Relaxed structures: amorphous SiO2/HfO2 with an oxide layer of 75% La and 25% Sr

Each slab has the added oxide between SiO2 below and HfO2 above. Learned potentials melted, quenched and relaxed it. DFT then relaxed only its middle, for up to 12 steps.

A slab (Hf24La6O107Si24Sr2), relaxed in r2SCAN:
163
Lattice="10.5 0 0 0 10.5 0 0 0 30" pbc="T T F"
O 8.34 2.939 5.445
O 9.342 5.638 5.685
O 2.795 9.296 5.876
O 4.373 0.968 6.033
O 0.444 3.66 6.043
O 0.24 7.899 6.009
Si 9.357 4.074 6.131
O 2.63 5.498 6.15
O 7.881 7.636 6.406
O 5.598 9.187 6.456
O 5.832 3.13 6.574
Si 9.432 7.019 6.552
Si 4.148 9.952 6.581
O 2.979 3.093 6.65
O 5.072 6.774 6.743
Si 1.552 8.604 6.748
Si 1.805 4.212 6.775
Si 4.413 2.364 6.882
Si 7.42 2.819 6.854
Si 6.339 7.835 7.02
Si 3.541 6.37 7.198
O 8.438 3.956 7.53
O 2.469 7.542 7.613
O 0.802 9.751 7.612
O 7.462 1.465 7.787
O 9.897 6.681 8.093
O 1.189 4.68 8.232
O 3.784 10.035 8.173
O 4.423 2.023 8.47
O 3.766 5.393 8.473
O 6.7 7.83 8.597
O 9.77 1.144 8.838
Si 0.62 0.262 8.851
O 1.883 1.278 8.852
Si 3.447 0.871 9.035
Si 0.252 5.694 9.093
Si 8.202 1.289 9.241
O 7.713 0.026 10.049
Si 4.328 5.347 9.964
O 5.899 5.705 9.985
O 8.014 2.651 10.14
O 1.14 6.64 10.076
Si 6.564 7.177 10.051
O 9.77 5.002 10.161
O 0.651 9.956 10.282
O 3.903 0.614 10.541
O 4.094 3.938 10.736
O 3.627 6.594 10.707
O 8.027 6.942 10.695
O 5.753 8.183 11.047
Si 2.154 6.914 11.274
Si 8.951 5.732 11.375
Si 7.789 2.951 11.713
O 2.067 8.431 11.788
Sr 8.466 9.243 11.8
Si 1.131 9.761 11.831
O 6.19 2.848 12.05
O 8.06 4.545 12.004
Si 3.669 0.65 12.109
Si 4.715 3.421 12.159
O 2.107 0.447 12.404
O 9.746 6.519 12.506
O 2.173 5.99 12.64
Si 5.336 8.476 12.596
O 8.565 1.967 12.711
O 4.615 9.973 12.738
O 3.945 2.108 12.769
O 10.449 9.83 12.864
O 4.53 4.669 13.183
O 4.462 7.287 13.285
O 6.69 8.625 13.426
Si 3.557 5.947 13.565
La 10.305 1.564 14.225
O 1.026 3.651 14.643
La 0.185 5.836 14.61
La 6.323 0.342 14.77
Sr 7.106 6.572 14.988
O 8.635 10.29 15.006
O 3.086 5.795 15.058
O 8.627 4.787 15.209
O 6.417 2.333 15.712
O 9.433 7.787 15.8
O 4.432 9.891 15.809
O 1.709 1.265 16.08
O 1.64 8.554 16.108
O 9.273 2.115 16.21
La 2.625 3.776 16.152
Si 8.62 9.161 16.155
O 7.038 8.764 16.306
Hf 7.822 3.509 16.491
Hf 2.643 10.148 16.599
O 6.366 5.176 16.876
O 0.808 5.891 16.938
Hf 0.343 7.984 17.522
O 9.363 9.627 17.574
La 5.25 8.5 17.787
La 0.072 1.504 18.012
O 1.469 3.474 18.178
O 3.915 0.168 18.291
O 9.228 3.674 18.324
O 3.96 6.394 18.283
O 6.765 3.004 18.375
O 4.195 3.264 18.433
O 9.288 6.664 18.402
O 1.491 9.801 18.409
Hf 5.501 5.058 18.644
Hf 0.21 5.133 18.719
O 6.573 10.306 18.671
Hf 5.463 1.546 18.942
O 6.423 7.096 19.08
O 1.202 7.205 19.184
Hf 2.715 3.275 19.914
Hf 2.729 10.391 19.946
O 1.616 1.554 19.988
Hf 8.05 3.284 19.983
Hf 2.904 6.631 19.989
Hf 8.117 6.682 19.974
Hf 8.02 10.386 20.043
O 6.895 4.905 20.119
O 9.308 1.4 20.201
O 1.626 4.948 20.204
O 3.732 8.541 20.344
O 4.106 1.493 20.48
O 6.791 1.577 20.459
O 4.142 4.958 20.483
O 9.388 4.998 20.497
O 8.874 8.581 20.45
O 2.862 3.258 22.122
O 8.114 3.258 22.113
O 2.863 6.757 22.124
O 8.114 6.757 22.113
O 2.862 10.259 22.123
O 8.113 10.259 22.113
O 0.14 3.255 22.313
O 5.388 3.253 22.318
O 0.141 6.755 22.311
O 5.388 6.752 22.316
O 0.139 10.253 22.314
O 5.388 10.253 22.318
Hf 4.275 1.504 22.61
Hf 9.527 1.504 22.598
Hf 4.275 5.003 22.609
Hf 9.527 5.004 22.597
Hf 4.276 8.503 22.608
Hf 9.527 8.503 22.597
Hf 1.61 3.253 23.706
Hf 6.864 3.252 23.7
Hf 1.609 6.753 23.705
Hf 6.864 6.752 23.699
Hf 1.61 10.252 23.706
Hf 6.864 10.252 23.7
O 0.463 1.503 24.126
O 2.904 1.507 24.082
O 5.717 1.502 24.131
O 8.157 1.506 24.07
O 0.463 5.005 24.127
O 2.904 5.004 24.081
O 5.717 5.003 24.131
O 8.157 5.005 24.068
O 0.463 8.502 24.128
O 2.905 8.506 24.079
O 5.716 8.502 24.131
O 8.156 8.505 24.067

A slab (Hf24La6O107Si24Sr2), relaxed in r2SCAN:
163
Lattice="10.5 0 0 0 10.5 0 0 0 29" pbc="T T F"
O 6.88 1.986 5.114
O 9.453 3.037 5.104
O 0.9 5.006 5.207
O 8.8 5.603 5.328
O 7.811 8.13 5.349
O 8.746 0.333 5.487
O 3.539 5.602 5.505
O 6.226 5.941 5.607
Si 8.409 1.913 5.69
Si 9.922 4.499 5.724
O 1.839 7.519 5.718
O 4.389 0.881 5.766
O 4.967 3.49 5.813
Si 5.539 1.998 6.037
Si 2.026 5.938 5.971
Si 7.684 6.596 5.95
O 10.185 8.838 6.036
O 2.057 10.131 6.018
Si 4.941 5.082 6.123
Si 8.664 9.329 6.097
Si 1.22 8.806 6.46
Si 3.386 0.126 6.808
O 8.416 2.32 7.261
O 10.035 4.465 7.353
O 3.985 9.291 7.494
O 5.978 1.661 7.582
O 1.813 5.718 7.572
O 7.998 6.759 7.565
O 8.048 9.364 7.617
O 4.933 5.23 7.727
O 3.024 1.074 8.051
O 1.68 3.224 8.15
O 1.264 8.725 8.082
Si 0.859 4.606 8.267
O 5.887 7.891 8.276
Si 7.259 2.281 8.376
Si 7.469 8.053 8.417
Si 4.512 8.521 8.795
O 6.689 3.72 8.929
Si 2.756 2.364 8.956
Si 5.224 4.415 9.088
O 4.096 3.234 9.354
O 3.234 7.696 9.386
Si 1.735 8.348 9.571
O 7.687 1.487 9.71
O 0.687 4.844 9.814
O 8.084 8.019 9.875
O 4.965 9.435 10.088
O 2.093 1.794 10.301
O 5.237 5.401 10.371
O 0.737 7.404 10.405
O 1.759 9.73 10.424
O 10.055 0.82 10.573
O 9.267 3.342 10.735
Si 1.135 0.627 10.906
Si 8.76 1.781 10.941
Si 0.01 4.278 11.167
Si 7.871 7.938 11.468
Si 5.256 9.117 11.672
Si 5.586 6.078 11.834
O 7.18 6.507 11.828
O 10.005 5.624 11.892
Si 0.139 7.137 11.913
O 6.876 9.125 11.901
O 4.786 7.534 11.996
O 1.031 3.493 12.126
O 9.3 8.082 12.179
La 5.365 2.144 12.332
O 8.024 1.678 12.355
O 1.276 0.807 12.504
O 4.586 10.166 12.661
O 5.41 5.026 13.008
Si 1.7 2.315 13.084
O 3.284 2.496 13.112
O 1.129 7.497 13.09
Sr 3.028 8.68 13.928
La 7.852 4.488 14.203
O 5.858 2.671 14.295
O 0.891 2.381 14.44
O 9.733 5.612 14.595
Sr 9.576 0.824 14.762
La 10.147 7.831 15.312
O 8.371 9.376 15.543
O 1.173 9.514 15.497
O 8.494 2.796 15.622
La 0.735 4.287 15.685
La 4.654 4.612 15.655
La 4.852 1.087 15.883
O 2.606 5.94 15.89
O 6.92 5.511 16.037
O 3.777 9.58 15.973
O 3.202 2.815 16.281
O 5.737 3.087 17.238
O 9.541 4.671 17.313
Hf 2.255 9.568 17.277
O 9.094 0.77 17.398
O 9.115 7.681 17.449
O 6.572 0.651 17.529
Hf 7.875 2.538 17.511
O 1.132 7.742 17.475
Hf 7.957 9.514 17.466
O 1.234 0.891 17.597
O 6.579 7.889 17.642
Hf 7.827 6.102 17.843
O 1.607 4.284 17.937
Hf 2.522 6.256 17.898
O 3.707 0.545 18.089
O 4.382 5.464 18.091
Hf 2.565 2.371 18.162
O 3.523 8.044 18.355
O 7.462 4.272 18.544
Hf 10.335 0.774 19.109
O 9.319 2.596 19.074
Hf 5.558 4.129 19.131
Hf 10.364 4.359 19.147
Hf 5.315 7.792 19.146
Hf 5.322 0.913 19.239
Hf 10.374 7.839 19.175
O 9.138 9.519 19.212
O 4.086 2.691 19.407
O 9.26 6.11 19.454
O 1.21 9.545 19.538
O 6.414 6.131 19.606
O 1.344 6.159 19.628
O 6.621 2.342 19.712
O 1.213 2.466 19.704
O 6.133 9.557 19.657
O 0.052 0.787 21.307
O 5.303 0.789 21.311
O 0.051 4.282 21.303
O 5.302 4.287 21.312
O 0.049 7.785 21.303
O 5.302 7.787 21.31
O 2.582 0.786 21.502
O 7.832 0.791 21.506
O 2.582 4.288 21.499
O 7.83 4.289 21.505
O 2.581 7.786 21.503
O 7.831 7.79 21.511
Hf 1.467 2.536 21.784
Hf 6.716 2.539 21.794
Hf 1.469 6.035 21.785
Hf 6.719 6.039 21.795
Hf 1.469 9.536 21.787
Hf 6.72 9.54 21.793
Hf 4.054 0.786 22.894
Hf 9.306 0.789 22.894
Hf 4.053 4.286 22.894
Hf 9.307 4.286 22.892
Hf 4.055 7.785 22.895
Hf 9.309 7.787 22.895
O 0.104 2.537 23.264
O 2.91 2.539 23.31
O 5.352 2.536 23.271
O 8.161 2.54 23.319
O 0.105 6.035 23.26
O 2.91 6.036 23.316
O 5.353 6.038 23.27
O 8.163 6.037 23.321
O 0.105 9.532 23.263
O 2.91 9.537 23.317
O 5.353 9.536 23.267
O 8.163 9.543 23.321

A slab (Hf24La6O107Si24Sr2), relaxed in r2SCAN:
163
Lattice="10.5 0 0 0 10.5 0 0 0 30" pbc="T T F"
O 8.882 0.385 5.249
O 0.942 1.291 5.342
O 3.593 0.827 5.476
O 0.524 9.231 5.471
O 6.196 0.616 5.561
O 0.556 6.672 5.703
Si 10.387 0.167 5.829
O 7.774 2.646 6.042
O 2.601 3.229 5.984
Si 7.65 1.052 6.094
Si 2.325 1.642 6.085
O 9.667 4.363 6.2
O 2.803 8.039 6.207
Si 1.197 8.036 6.324
O 5.389 7.23 6.391
Si 4.857 0.524 6.459
O 7.023 5.058 6.464
Si 8.195 3.984 6.821
O 4.294 5.002 6.795
Si 0.125 5.529 6.769
Si 5.708 5.776 7.052
Si 4.173 8.086 7.068
Si 2.924 4.26 7.199
O 4.696 9.592 7.16
O 10.269 0.291 7.439
O 1.544 5.079 7.429
O 7.701 0.554 7.646
O 2.305 1.253 7.688
O 4.858 1.587 7.717
O 9.619 6.216 7.863
O 0.794 8.129 7.921
O 8.791 8.791 8.343
Si 8.999 10.402 8.349
O 8.339 3.732 8.417
Si 3.509 1.893 8.595
O 3.242 3.494 8.604
O 5.988 5.991 8.64
O 3.883 7.493 8.562
Si 9.894 7.629 8.6
Si 5.142 7.063 9.587
O 9.256 0.381 9.825
O 3.359 1.109 9.977
Si 8.326 3.888 10.024
O 6.076 8.22 10.117
O 10.169 7.517 10.197
O 8.636 5.393 10.543
O 9.386 2.875 10.734
O 6.925 3.538 10.747
O 4.423 6.286 10.847
O 5.596 1.326 11.206
Si 9.42 1.268 11.198
Si 9.29 6.682 11.307
Si 4.079 0.742 11.415
O 4.091 9.629 11.624
O 0.417 0.979 11.696
O 4.579 3.79 11.709
La 1.666 9.581 11.745
Si 5.894 2.83 11.771
La 6.8 9.486 11.922
Si 4.008 5.27 12.008
O 8.229 0.737 12.098
O 2.381 5.109 12.143
O 8.295 7.584 12.123
O 10.386 5.954 12.296
O 3.231 1.393 12.567
Sr 1.443 2.865 12.935
O 1.97 7.562 12.925
Si 1.362 6.109 13.003
O 6.423 2.718 13.277
La 8.398 4.292 13.464
O 4.514 5.812 13.488
O 9.736 2.807 13.819
O 1.967 9.975 13.936
O 5.701 10.333 14.033
O 1.138 5.347 14.416
La 3.976 8.677 14.496
Hf 5.67 1.613 14.939
O 4.483 3.484 14.938
Si 5.054 5.009 14.863
O 6.643 5.108 14.891
Si 1.971 0.457 15.234
O 1.748 2.024 15.154
O 9.143 5.02 15.554
O 3.47 0.164 15.827
Si 0.203 5.34 15.829
O 7.355 1.688 15.858
O 2.681 7.774 16.059
O 0.733 10.308 16.123
Sr 9.887 2.099 16.155
O 4.59 5.759 16.23
O 0.18 6.859 16.361
O 0.796 4.115 16.662
La 3.007 3.523 16.942
Hf 0.986 8.521 16.933
O 5.07 8.913 17.027
O 5.126 1.791 17.078
La 7.344 5.445 17.221
Hf 3.908 7.153 17.777
O 8.32 7.426 17.836
O 8.27 10.451 17.84
Hf 4.049 0.126 17.919
O 8.1 3.341 17.939
O 2.492 1.538 18.033
Hf 7.037 1.545 17.954
O 2.605 5.609 18.066
O 2.592 8.933 18.167
Hf 6.81 8.73 18.304
O 5.817 6.957 18.449
O 5.878 0.052 18.833
O 10.498 8.805 18.77
O 10.303 1.808 18.91
O 10.3 5.331 18.956
Hf 9.432 0.1 19.622
Hf 9.355 3.605 19.624
Hf 9.395 7.01 19.629
O 3.31 3.561 19.789
O 3.428 0.062 19.912
O 7.898 1.712 19.944
Hf 1.851 1.837 19.912
Hf 1.846 5.3 19.894
O 3.459 7.223 19.853
O 8.001 5.358 19.982
O 7.961 8.825 20.013
Hf 1.892 8.833 20.085
O 0.86 0.06 20.437
O 0.832 3.568 20.369
O 0.873 7.09 20.414
O 5.391 1.855 21.17
O 5.387 5.321 21.171
O 5.426 8.825 21.153
O 8.87 0.068 21.626
O 8.835 3.521 21.613
Hf 4.376 3.585 21.649
O 8.861 7.108 21.638
Hf 4.471 0.098 21.728
O 2.912 1.822 21.744
O 2.901 5.362 21.722
Hf 4.457 7.068 21.712
O 2.973 8.835 21.802
Hf 7.342 1.831 22.011
Hf 7.341 5.334 22.01
Hf 7.342 8.832 22.014
O 6.452 0.082 22.636
O 6.453 3.582 22.628
O 6.451 7.082 22.637
O 0.427 1.822 22.667
O 0.426 5.327 22.67
O 0.426 8.826 22.678
Hf 9.864 0.08 23.383
Hf 9.865 3.58 23.37
Hf 9.864 7.08 23.379
O 3.504 0.078 23.556
Hf 2.177 1.827 23.603
O 3.506 3.582 23.555
Hf 2.178 5.328 23.605
O 3.508 7.08 23.567
Hf 2.179 8.826 23.609
O 8.649 1.829 23.73
O 8.648 5.324 23.726
O 8.647 8.826 23.736
O 1.139 3.575 24.443
O 1.138 0.08 24.452
O 1.137 7.074 24.45

A slab (Hf24La6O107Si24Sr2), relaxed in r2SCAN:
163
Lattice="10.5 0 0 0 10.5 0 0 0 29" pbc="T T F"
O 8.595 2.858 5.055
O 0.786 3.398 5.231
O 10.207 0.818 5.319
O 5.875 2.416 5.376
O 2.65 5.409 5.393
O 3.262 2.797 5.529
O 3.583 8.041 5.603
O 1.741 9.798 5.595
Si 10.053 2.413 5.657
O 4.184 0.282 5.815
Si 2.167 3.931 5.934
Si 7.246 3.088 5.956
O 9.866 8.601 6.013
Si 4.482 1.883 6.06
Si 0.245 10.005 6.129
O 7.181 4.684 6.238
O 5.073 6.066 6.167
Si 3.532 6.531 6.207
O 7.477 7.368 6.205
Si 3.209 9.513 6.191
Si 6.567 6.095 6.742
Si 8.673 8.107 7.037
O 10.048 2.59 7.267
O 7.49 2.323 7.365
O 4.572 2.184 7.649
O 2.063 4.099 7.569
O 2.935 6.519 7.727
O 0.291 10.341 7.719
O 3.147 9.309 7.793
O 8.343 9.506 7.832
Si 8.811 2.454 8.287
O 8.938 7.068 8.306
O 6.499 6.269 8.363
Si 2.335 5.307 8.639
Si 9.527 10.202 8.729
O 9.056 1.162 9.225
Si 4.57 1.792 9.213
O 8.674 3.742 9.178
Si 7.735 6.625 9.348
Si 3.654 9.634 9.285
O 3.369 0.727 9.425
O 1.094 5.934 9.435
O 5.964 1.166 9.733
O 5.185 9.361 9.734
O 3.498 5.184 9.768
O 9.729 9.35 10.092
O 4.239 2.884 10.331
O 7.476 7.883 10.301
O 2.653 8.99 10.447
O 7.952 5.558 10.598
Si 8.756 4.132 10.72
Si 5.855 0.016 10.935
Si 3.662 4.213 11.034
O 10.252 4.407 11.146
Si 8.458 8.886 11.101
La 0.876 7.161 11.292
O 7.388 10.059 11.386
O 8.022 3.125 11.732
O 2.225 3.768 11.688
Si 3.048 9.547 11.996
O 4.598 10.061 11.976
O 6.04 1.416 12.214
O 4.588 4.633 12.239
O 9.329 8.319 12.308
O 2.202 0.356 12.429
Si 0.796 4.115 12.421
Si 7.229 2.257 12.886
O 2.688 8.27 12.902
O 0.2 2.778 13.041
O 0.737 5.632 13.02
Sr 6.439 5.78 13.07
La 3.939 1.993 13.334
La 0.042 0.6 13.361
O 6.591 3.359 13.899
O 8.181 1.432 13.952
O 1.983 3.905 14.617
O 4.398 0.144 14.697
O 6.47 8.029 14.85
O 7.958 5.369 15.14
O 5.109 5.84 15.152
La 3.867 8.217 15.158
O 10.137 9.853 15.169
Hf 8.037 3.433 15.433
Sr 0.1 6.092 15.39
O 1.469 1.471 15.549
O 4.081 2.724 15.563
O 10.008 3.315 15.619
Si 1.117 3.069 15.729
La 7.661 9.853 15.666
O 2.485 6.499 15.76
Hf 3.521 4.795 15.855
Hf 6.706 6.626 16.287
Hf 3.875 0.934 16.44
O 8.528 7.689 16.485
O 2.644 9.746 16.576
Hf 0.681 10.218 16.871
O 5.789 0.584 17.135
O 1.576 3.953 17.066
O 7.346 3.341 17.184
O 5.451 7.967 17.343
O 9.135 10.475 17.467
O 4.459 4.826 17.586
O 9.774 5.417 17.794
O 0.497 8.324 17.939
O 0.928 1.247 18.109
Hf 9.162 7.288 18.35
O 3.699 1.351 18.49
O 7.299 6.394 18.496
Hf 0.812 4.659 18.937
O 7.867 8.935 19.03
Si 8.708 10.403 19.042
Hf 5.655 1.148 19.06
O 7.682 1.154 19.247
O 2.343 6.136 19.227
Hf 5.994 8.032 19.205
La 7.89 3.951 19.305
Hf 3.946 4.726 19.43
Hf 2.051 1.299 19.644
O 2.364 3.42 19.607
Hf 1.557 8.004 19.658
O 2.246 9.805 19.737
O 10.113 3.352 19.845
O 5.351 3.115 19.86
O 10.408 6.642 19.946
O 5.299 9.868 19.87
O 4.999 6.463 19.966
O 10.001 10.099 19.958
O 3.561 1.263 21.579
O 8.811 1.269 21.573
O 3.557 4.767 21.576
O 8.806 4.769 21.574
O 3.559 8.267 21.579
O 8.809 8.26 21.576
O 0.836 1.262 21.775
O 6.088 1.263 21.765
O 0.834 4.763 21.779
O 6.084 4.763 21.767
O 0.836 8.257 21.777
O 6.086 8.264 21.767
Hf 4.97 3.012 22.057
Hf 10.222 3.012 22.06
Hf 4.97 6.513 22.056
Hf 10.22 6.51 22.066
Hf 4.97 10.014 22.061
Hf 10.223 10.01 22.06
Hf 2.307 1.26 23.164
Hf 7.557 1.263 23.156
Hf 2.308 4.761 23.165
Hf 7.554 4.762 23.158
Hf 2.308 8.259 23.166
Hf 7.555 8.262 23.158
O 3.601 3.012 23.53
O 8.849 3.015 23.529
O 3.604 6.513 23.533
O 8.849 6.512 23.538
O 3.601 10.015 23.536
O 8.849 10.016 23.526
O 1.159 3.011 23.591
O 6.407 3.013 23.584
O 1.161 6.51 23.597
O 6.408 6.513 23.582
O 1.159 10.009 23.589
O 6.409 10.013 23.584

A slab (Hf24La6O107Si24Sr2), relaxed in r2SCAN:
163
Lattice="10.5 0 0 0 10.5 0 0 0 29" pbc="T T F"
O 8.186 3.61 5.041
O 2.804 2.815 5.06
O 5.684 2.677 5.207
O 4.209 0.537 5.271
O 9.304 6.249 5.298
O 7.726 0.898 5.425
O 0.268 4.088 5.381
O 0.856 7.983 5.483
Si 4.201 2.12 5.633
Si 7.235 2.443 5.716
Si 9.264 4.665 5.715
O 8.827 8.846 5.724
O 6.186 9.282 5.704
O 3.549 8.567 5.791
Si 1.425 3.113 5.952
Si 9.853 7.605 6.034
Si 4.667 9.713 6.092
Si 7.643 9.903 6.117
O 0.707 1.694 6.346
Si 2.077 8.446 6.466
O 1.689 9.894 7.071
O 4.124 2.274 7.239
O 7.365 2.613 7.338
O 1.978 3.761 7.337
O 8.797 4.752 7.269
Si 0.971 0.713 7.628
O 2.145 7.383 7.699
O 10.065 7.369 7.66
O 4.688 10.034 7.68
O 7.71 10.076 7.727
Si 2.926 2.761 8.206
Si 7.881 3.848 8.256
O 10.11 0.345 8.391
O 1.993 1.491 8.636
Si 0.854 7.152 8.664
O 6.748 4.741 8.909
Si 8.665 10.351 9.006
O 9.148 3.413 9.197
O 0.34 5.712 9.338
Si 4.517 10.214 9.292
O 3.437 3.628 9.555
O 3.508 8.958 9.619
O 3.996 1.053 9.943
O 1.025 8.148 9.908
O 8.671 8.996 9.915
O 8.25 1.057 10.017
Si 9.954 4.529 10.087
O 5.861 9.816 10.146
Si 6.964 5.377 10.387
O 6.909 6.98 10.355
Si 2.312 8.864 10.634
O 8.495 5.02 10.897
Si 4.131 4.181 11.011
Si 7.965 8.031 11.037
O 5.693 4.698 11.14
O 0.386 3.83 11.159
La 2.047 1.915 11.283
O 1.635 10.153 11.304
O 3.218 5.453 11.438
Si 8.285 1.254 11.634
Si 5.968 10.034 11.757
O 9.099 7.303 11.886
O 2.623 7.921 11.923
O 6.722 0.967 12.082
O 3.956 3.009 12.091
O 7.073 8.862 12.138
O 9.361 0.197 12.279
O 8.704 2.558 12.474
Si 2.615 6.419 12.591
La 0.209 8.63 12.7
O 4.82 9.856 12.832
O 1.086 6.181 13.023
La 9.587 4.872 13.303
O 1.121 2.42 13.481
O 3.535 6.582 13.923
Hf 9.859 1.3 14.013
Sr 5.394 2.227 13.962
O 7.365 6.477 14.161
La 5.593 8.065 14.359
O 0.289 9.989 14.425
O 3.419 1.187 15.001
O 9.278 3.243 14.954
O 8.333 0.779 15.17
Hf 2.044 2.724 15.195
O 3.78 3.914 15.192
O 9.668 6.457 15.424
Si 8.053 6.745 15.62
Hf 3.169 5.726 15.843
O 1.368 4.529 15.892
O 0.582 1.607 16.017
O 7.612 8.315 15.992
O 5.465 10.409 16.036
O 4.945 6.702 16.166
Si 3.971 0.515 16.38
La 0.743 9.287 16.616
Hf 9.207 2.291 16.697
O 7.511 5.594 16.651
O 1.707 6.99 16.766
O 3.011 9.835 16.935
Hf 7.394 10.342 16.851
Hf 0.189 5.721 17.187
O 7.397 1.863 17.343
O 9.421 0.15 17.413
O 3.916 1.692 17.512
Hf 5.827 5.595 17.707
O 9.901 3.782 17.882
O 3.628 5.337 17.882
O 9.501 7.043 18.06
O 5.705 3.78 18.488
O 7.416 10.123 18.827
O 0.793 9.799 18.936
Hf 3.804 3.216 18.987
O 1.836 2.669 19.126
O 6.56 6.666 19.125
O 1.122 5.42 19.154
Hf 9.392 10.268 19.43
La 2.937 10.377 19.387
Hf 2.835 6.401 19.619
Hf 0.187 3.527 19.717
Hf 8.42 6.747 19.709
Sr 6.852 2.077 19.781
O 3.582 8.223 19.938
O 9.518 1.712 20.087
O 4.336 1.714 20.188
O 3.893 4.917 20.287
O 9.232 4.981 20.257
O 9.214 8.474 20.303
O 2.678 3.257 21.871
O 7.929 3.265 21.874
O 2.684 6.763 21.87
O 7.932 6.762 21.876
O 2.682 10.269 21.875
O 7.933 10.262 21.875
O 5.207 3.26 22.068
O 10.457 3.263 22.071
O 5.21 6.763 22.072
O 10.46 6.761 22.064
O 5.211 10.263 22.066
O 10.459 10.262 22.073
Hf 4.092 1.511 22.358
Hf 9.345 1.512 22.359
Hf 4.096 5.011 22.354
Hf 9.343 5.012 22.359
Hf 4.097 8.513 22.356
Hf 9.345 8.511 22.359
Hf 1.43 3.261 23.458
Hf 6.678 3.261 23.459
Hf 1.431 6.76 23.454
Hf 6.682 6.761 23.462
Hf 1.431 10.262 23.46
Hf 6.68 10.262 23.458
O 2.724 1.513 23.834
O 7.972 1.514 23.829
O 2.725 5.011 23.824
O 7.975 5.013 23.834
O 2.725 8.514 23.826
O 7.975 8.512 23.832
O 0.282 1.512 23.886
O 5.531 1.511 23.885
O 0.284 5.014 23.884
O 5.533 5.012 23.883
O 0.284 8.509 23.885
O 5.534 8.515 23.886

A slab (Hf24La6O107Si24Sr2), relaxed in r2SCAN:
163
Lattice="10.5 0 0 0 10.5 0 0 0 29" pbc="T T F"
O 7.322 1.73 5.058
O 6.641 9.567 5.138
O 9.236 10.458 5.167
O 7.495 7.1 5.324
O 0.609 8.67 5.283
O 7.77 4.581 5.376
O 1.306 0.767 5.527
Si 7.697 0.242 5.61
O 10.034 6.24 5.589
O 4.83 7.526 5.726
O 2.22 6.694 5.783
Si 0.179 10.134 5.821
Si 6.352 8.117 5.87
O 3.028 2.708 5.997
Si 7.357 3.101 5.965
Si 8.454 5.959 5.966
O 4.219 4.967 6.086
Si 0.727 7.261 6.084
Si 3.73 6.478 6.35
O 5.844 3.1 6.582
Si 1.938 1.7 6.699
Si 4.263 3.494 6.753
O 8.655 2.882 6.893
O 7.672 0.173 7.244
O 0.671 2.4 7.5
O 6.643 8.289 7.453
O 0.143 10.117 7.452
O 8.443 6.073 7.599
O 0.541 7.594 7.684
O 2.887 0.908 7.785
O 3.634 6.554 7.948
Si 9.725 2.888 8.081
O 3.903 3.24 8.345
Si 7.491 9.409 8.253
Si 0.024 8.908 8.532
O 10.012 4.357 8.715
O 8.931 8.857 8.783
Si 3.482 1.775 9.028
Si 8.651 5.34 9.013
O 4.481 8.93 9.242
O 9.35 1.92 9.338
O 7.249 4.556 9.327
Si 4.29 7.328 9.294
O 4.762 1.023 9.585
O 6.839 9.944 9.634
Sr 1.996 4.791 9.728
O 1.095 9.09 9.694
O 5.654 6.625 9.783
O 2.318 2.122 10.117
Si 5.275 10.073 10.139
O 8.896 6.405 10.165
O 3.018 7.119 10.295
Si 6.096 5.133 10.376
O 4.688 4.407 10.61
Si 1.756 8.065 10.807
O 0.708 6.827 10.956
La 9.116 0.5 11.387
Si 9.625 7.152 11.443
O 9.431 8.738 11.491
O 5.189 10.032 11.703
Si 1.987 2.117 11.779
O 6.913 5.203 11.786
O 1.528 3.712 11.94
O 2.11 8.995 12.002
O 0.923 1 12.308
O 3.403 1.942 12.496
O 9.162 3.702 12.791
O 9.484 6.324 12.793
La 4.089 4.25 12.918
Si 7.624 4.214 12.918
O 6.529 3.026 13.084
O 7.824 0.052 13.412
O 2.171 6.077 13.376
Hf 0.401 4.758 13.464
La 5.364 0.895 13.552
Hf 1.893 9.883 13.771
O 4.711 6.254 13.999
Si 3.274 6.952 14.241
O 8.003 7.976 14.243
O 3.421 8.571 14.154
O 7.588 5.187 14.278
Si 7.604 9.519 14.68
O 1.119 3.661 14.831
Si 8.456 6.522 14.806
O 2.946 0.557 14.953
O 0.862 8.784 14.994
O 4.433 3.541 15.05
O 10.034 6.106 15.127
O 6.018 9.713 15.093
O 2.87 6.709 15.812
La 5.671 5.299 16.024
O 8.477 9.93 15.975
O 7.801 6.517 16.334
Hf 0.85 7.224 16.254
La 2.706 2.909 16.465
La 3.958 9.496 16.532
Sr 8.643 2.727 17.349
O 1.42 5.435 17.432
O 4.382 1.052 17.511
O 4.859 7.519 17.602
O 10.212 0.877 17.704
O 10.043 7.996 17.684
O 2.099 8.17 17.702
O 6.588 3.828 17.797
O 4.112 4.697 17.764
O 9.479 4.802 17.948
Hf 8.748 9.959 17.943
Hf 3.083 6.404 18.186
Hf 8.534 6.521 18.278
O 7.347 0.829 18.422
O 7.524 8.437 18.559
O 1.668 2.917 18.71
Hf 5.498 1.048 19.118
Hf 0.506 4.656 19.244
Hf 5.518 4.512 19.28
O 6.905 6.08 19.326
Hf 0.709 1.249 19.382
Hf 5.808 7.888 19.36
Hf 0.847 8.35 19.436
O 1.83 10.076 19.489
O 1.8 6.437 19.708
O 4.895 9.719 19.651
O 4.717 2.764 19.849
O 9.855 2.849 19.842
O 4.441 6.312 19.838
O 9.763 9.766 19.798
O 9.778 6.44 19.871
O 0.488 1.074 21.486
O 5.737 1.075 21.476
O 0.486 4.572 21.483
O 5.735 4.577 21.476
O 0.488 8.078 21.481
O 5.736 8.074 21.474
O 3.209 1.078 21.668
O 8.462 1.075 21.676
O 3.205 4.575 21.668
O 8.46 4.576 21.675
O 3.21 8.076 21.675
O 8.459 8.078 21.67
Hf 4.325 2.827 21.955
Hf 9.577 2.826 21.967
Hf 4.323 6.325 21.957
Hf 9.573 6.328 21.961
Hf 4.326 9.827 21.955
Hf 9.578 9.826 21.966
Hf 1.744 1.075 23.067
Hf 6.989 1.074 23.062
Hf 1.739 4.574 23.065
Hf 6.987 4.575 23.062
Hf 1.739 8.075 23.066
Hf 6.986 8.075 23.061
O 0.445 2.827 23.443
O 5.693 2.828 23.429
O 0.442 6.33 23.434
O 5.689 6.326 23.433
O 0.447 9.825 23.441
O 5.694 9.826 23.43
O 2.889 2.826 23.484
O 8.134 2.825 23.488
O 2.884 6.322 23.486
O 8.132 6.328 23.485
O 2.89 9.829 23.485
O 8.135 9.823 23.489
